Relaxed crystal structures

Ca4Tl3H2 (I4/mmm), relaxed in r2SCAN+rVV10:
{"group": "I4/mmm", "cell": {"a": 3.779, "c": 29.014}, "sites": [["Tl", "2a", 0, 0, 0], ["Tl", "4e", 0, 0, 0.1346], ["Ca", "4e", 0, 0, 0.4326], ["Ca", "4e", 0, 0, 0.2933], ["H", "4d", 0, 0.5, 0.25]]}

Ca4Tl3F2 (I4/mmm), relaxed in r2SCAN+rVV10:
{"group": "I4/mmm", "cell": {"a": 3.803, "c": 29.155}, "sites": [["Tl", "2a", 0, 0, 0], ["Tl", "4e", 0, 0, 0.1315], ["Ca", "4e", 0, 0, 0.4341], ["Ca", "4e", 0, 0, 0.295], ["F", "4d", 0, 0.5, 0.25]]}

CaTl3F (P4/nmm), relaxed in r2SCAN+rVV10:
{"group": "P4/nmm", "origin": 2, "cell": {"a": 3.872, "c": 16.065}, "sites": [["F", "2a", 0.75, 0.25, 0], ["Ca", "2c", 0.25, 0.25, 0.0801], ["Tl", "2c", 0.25, 0.25, 0.7925], ["Tl", "2c", 0.25, 0.25, 0.3169], ["Tl", "2c", 0.25, 0.25, 0.5631]]}

Ca5Tl4F2 (I4/mmm), relaxed in r2SCAN+rVV10:
{"group": "I4/mmm", "cell": {"a": 3.876, "c": 35.433}, "sites": [["Ca", "2a", 0, 0, 0], ["Tl", "4e", 0, 0, 0.4448], ["Ca", "4e", 0, 0, 0.1058], ["Tl", "4e", 0, 0, 0.344], ["Ca", "4e", 0, 0, 0.2139], ["F", "4d", 0, 0.5, 0.25]]}

Ca6Tl5F2 (I4/mmm), relaxed in r2SCAN+rVV10:
{"group": "I4/mmm", "cell": {"a": 3.836, "c": 43.82}, "sites": [["Tl", "2a", 0, 0, 0], ["Ca", "4e", 0, 0, 0.456], ["Tl", "4e", 0, 0, 0.0882], ["Ca", "4e", 0, 0, 0.3692], ["Tl", "4e", 0, 0, 0.1726], ["Ca", "4e", 0, 0, 0.2796], ["F", "4d", 0, 0.5, 0.25]]}

Ca6Tl5F2 (I4/mmm), relaxed in PBE:
{"group": "I4/mmm", "cell": {"a": 3.925, "c": 44.205}, "sites": [["Tl", "2a", 0, 0, 0], ["Ca", "4e", 0, 0, 0.4563], ["Tl", "4e", 0, 0, 0.0877], ["Ca", "4e", 0, 0, 0.3695], ["Tl", "4e", 0, 0, 0.1722], ["Ca", "4e", 0, 0, 0.2795], ["F", "4d", 0, 0.5, 0.25]]}

CaTl3O (P4/mmm), relaxed in r2SCAN+rVV10:
{"group": "P4/mmm", "cell": {"a": 3.339, "c": 30.954}, "sites": [["O", "1a", 0, 0, 0], ["Ca", "1c", 0.5, 0.5, 0], ["Ca", "2g", 0, 0, 0.0777], ["O", "2h", 0.5, 0.5, 0.0758], ["Tl", "2h", 0.5, 0.5, 0.1688], ["Tl", "2g", 0, 0, 0.2527], ["Tl", "2h", 0.5, 0.5, 0.3358], ["Tl", "2g", 0, 0, 0.418], ["Tl", "1d", 0.5, 0.5, 0.5]]}
